CaK2Se2 (P-3m1)

This crystal was built from CaAg2Se2 (P-3m1; itself a constructed crystal) by replacing Ag by K.

VASP relaxed the cell in r2SCAN, with PBE PAW potentials (K_sv, Ca_sv, Se), a 500 eV cutoff, Gaussian smearing of 0.02 eV. That geometry also served for the hybrid HSE06 (VASP) and RPA@r2SCAN (VASP). A copy was also relaxed with PBEsol (GPAW).

Computing times, on virtual CPUs of a shared Intel Xeon server
Method | k-points | One run
r2SCAN (VASP) | 7×7×4 | not given
r2SCAN (GPAW) | 7×7×4 | 2.9 min on 2 CPUs
PBEsol (GPAW) | 7×7×4 | 66 s on 2 CPUs
r2SCAN+D3(BJ) (GPAW) | 7×7×4 | 3 min on 2 CPUs
revM06 (VASP) | 4×4×2 | not given
HSE06 (VASP) | 4×4×2 | not given
RPA@r2SCAN (VASP) | n/a | not given
HSE06+BSE (VASP) | 7×7×4 | not given
One run is the wall time to compute the 5-atom cell from scratch, at fixed geometry with those k-points, plus any analysis of its bands, orbitals and charges, which differs between methods. Semilocal runs correct the energies, forces and stresses of HSE06 (VASP) for a coarse k-mesh, and a single run's time leaves them out. The time of a method with +BSE in its name includes its semilocal bands and screening, but not the run whose gap it borrows. The RPA's time for a cell covers about twenty starts of its program, on the primitive cell and several k-meshes, which count as one run.

The RPA's numerical error is about 5 meV per atom in a crystal with a clear gap and 15 in one without, or at times three times that, so it doesn't resolve smaller differences. The HSE06 k-mesh is coarse, which can put its gap about 0.1 eV off.

Band gap (eV): r2SCAN gives 2.58, HSE06 gives 2.97, PBEsol gives 2.07
Formation energy (eV/atom): r2SCAN gives −1.554, PBEsol gives −1.326, RPA@r2SCAN gives −1.541
Volume per atom (Å³): r2SCAN gives 31.58, PBEsol gives 30.65
Harmonic-mean electron mass (m_e): r2SCAN gives 0.280, HSE06 gives 0.267, PBEsol gives 0.245
Harmonic-mean hole mass (m_e): HSE06 gives 2.35

In r2SCAN the gap is indirect; the valence edge is mainly Se p; the conduction edge is mainly Se s and K s. revM06 typically makes a semiconductor's gap 1.3 eV too wide. The hybrid revM06 in the program VASP disagrees on the band gap, giving 4.04 eV. Excitons were added by the Bethe-Salpeter equation (HSE06+BSE, in VASP), on r2SCAN bands moved rigidly to the gap of HSE06. The equation's k-mesh and limited bands can put its refractive index 5% off, or 10% near the absorption edge. HSE06's gap is often 1 to 3 eV too narrow in a wide-gap crystal, and about 1 eV in a thin film, which puts the excitons too low by as much, and an index up to 15% too high. In HSE06+BSE, the mean refractive index at 589 nm is 2.53.

At 0 K, the machine-learned potential PET-OMAD-S finds no imaginary vibration in a supercell of 40 atoms.

The crystal is trigonal, P-3m1 (No. 164), with a = 4.745 Å, c = 8.096 Å. Its sites are Ca 1a (0, 0, 0); Se 2d (2/3, 1/3, 0.190); K 2d (1/3, 2/3, 0.365). K has 3 Se at 3.08 Å; Ca has 6 Se at 3.14 Å.